Relaxed surfaces of CsSc3O5 (Pmmm)

Miller indices refer to the conventional cell with roughly a = 3.2 Å, b = 4.1 Å, c = 9.1 Å. A slab's termination, or an adsorbate's site, needn't be the most stable one. Unless it was free, the lattice is the bulk crystal's, which may come from another functional.

A (001) slab (4 Cs, 20 O and 12 Sc atoms), relaxed in r2SCAN:
36
Lattice="5.2592 0 0 1.225 5.1145 0 0 0 36.14" pbc="T T F"
Cs 4.251 1.279 8.564
O 1.621 1.279 10.103
O 4.863 3.836 10.103
Sc 0.655 2.591 11.212
Sc 3.812 5.081 11.212
O 4.251 1.279 11.75
O 2.234 3.836 11.793
Sc 5.249 0.012 13.132
O 1.621 1.279 13.13
Sc 3.252 2.545 13.132
O 4.863 3.836 13.13
O 4.251 1.279 14.495
O 2.234 3.836 14.497
Sc 0.62 2.563 15.045
Sc 3.847 5.109 15.045
O 1.621 1.279 16.156
O 4.863 3.836 16.156
Cs 4.251 1.279 18.046
Cs 2.234 3.836 18.094
O 1.621 1.279 19.984
O 4.863 3.836 19.984
Sc 2.637 0.006 21.095
Sc 5.864 2.551 21.095
O 4.251 1.279 21.643
O 2.234 3.836 21.645
O 1.621 1.279 23.01
Sc 3.232 2.57 23.008
O 4.863 3.836 23.01
Sc 1.235 5.102 23.008
O 4.251 1.279 24.347
O 2.234 3.836 24.39
Sc 2.673 0.034 24.928
Sc 5.829 2.523 24.928
O 1.621 1.279 26.037
O 4.863 3.836 26.037
Cs 2.234 3.836 27.576

A (103) slab (5 Cs, 25 O and 15 Sc atoms), relaxed in r2SCAN with the first 9 atoms held:
45
Lattice="4.1293 0 0 0 13.8956 0 0 0 26.0419" pbc="T T F"
Sc 2.065 4.519 12.833
O 0 9.139 12.822
O 2.065 11.466 12.832
Cs 0 0.077 13.021
Sc 0 7.025 13.021
O 2.065 7.025 13.021
O 2.065 2.584 13.209
O 0 4.91 13.22
Sc 2.065 9.53 13.208
Cs 0 3.547 7.067
O 0 13.497 8.005
O 2.065 2.033 8.145
Sc 2.065 0.189 8.458
Sc 2.065 9.075 8.461
O 0 9.451 8.502
O 2.065 11.383 8.507
Sc 0 11.6 8.526
O 2.065 7.186 8.569
Sc 2.065 6.683 10.45
O 2.065 13.716 10.437
Cs 0 2.565 10.515
O 0 11.363 10.541
O 2.065 9.215 10.589
Sc 0 9.24 10.752
O 2.065 4.802 10.927
O 0 7.172 10.913
Sc 2.065 11.843 10.89
O 0 6.878 15.129
O 2.065 9.248 15.115
Sc 2.065 2.206 15.152
Sc 0 4.81 15.29
O 0 2.686 15.501
O 2.065 4.834 15.453
Cs 0 11.485 15.527
O 2.065 0.334 15.605
Sc 2.065 7.367 15.592
Sc 0 2.45 17.516
O 2.065 2.667 17.535
O 0 4.598 17.54
O 2.065 6.864 17.473
Sc 2.065 4.974 17.581
Sc 2.065 13.861 17.584
O 2.065 12.017 17.897
O 0 0.552 18.037
Cs 0 10.503 18.975
